Relaxed crystal structures

Ti3MoGa2 (P1), no spin, relaxed in r2SCAN:
{"group": "P1", "cell": {"a": 5.937, "b": 7.052, "c": 9.129, "alpha": 90.15, "beta": 92.31, "gamma": 90.59}, "sites": [["Ti", "1a", 0, 0, 0], ["Ti", "1a", -0.0017, 0.5322, -0.0124], ["Mo", "1a", 0.5038, -0.0139, -0.0055], ["Ga", "1a", 0.4885, 0.5425, -0.01], ["Ti", "1a", 0.2469, 0.2641, 0.169], ["Ti", "1a", 0.7241, 0.2688, 0.1517], ["Mo", "1a", 0.2383, 0.7641, 0.1638], ["Ga", "1a", 0.7529, 0.7514, 0.169], ["Ti", "1a", -0.0044, -0.0005, 0.3353], ["Ti", "1a", 0.4966, -0.019, 0.3263], ["Ga", "1a", -0.0015, 0.5115, 0.3274], ["Ga", "1a", 0.4948, 0.5343, 0.3374], ["Ti", "1a", 0.2655, 0.2699, 0.486], ["Ti", "1a", 0.7441, 0.2707, 0.4834], ["Ga", "1a", 0.2476, 0.7572, 0.5056], ["Mo", "1a", 0.769, 0.7551, 0.5081], ["Ti", "1a", 0.5057, 0.0152, 0.655], ["Ti", "1a", 0.5198, 0.5146, 0.664], ["Ga", "1a", 0.0075, 0.0524, 0.6566], ["Mo", "1a", 0.0031, 0.4945, 0.6622], ["Ti", "1a", 0.269, 0.2589, 0.8432], ["Ti", "1a", 0.2329, 0.7687, 0.8116], ["Ga", "1a", 0.7483, 0.2595, 0.8392], ["Ga", "1a", 0.766, 0.779, 0.8085]]}
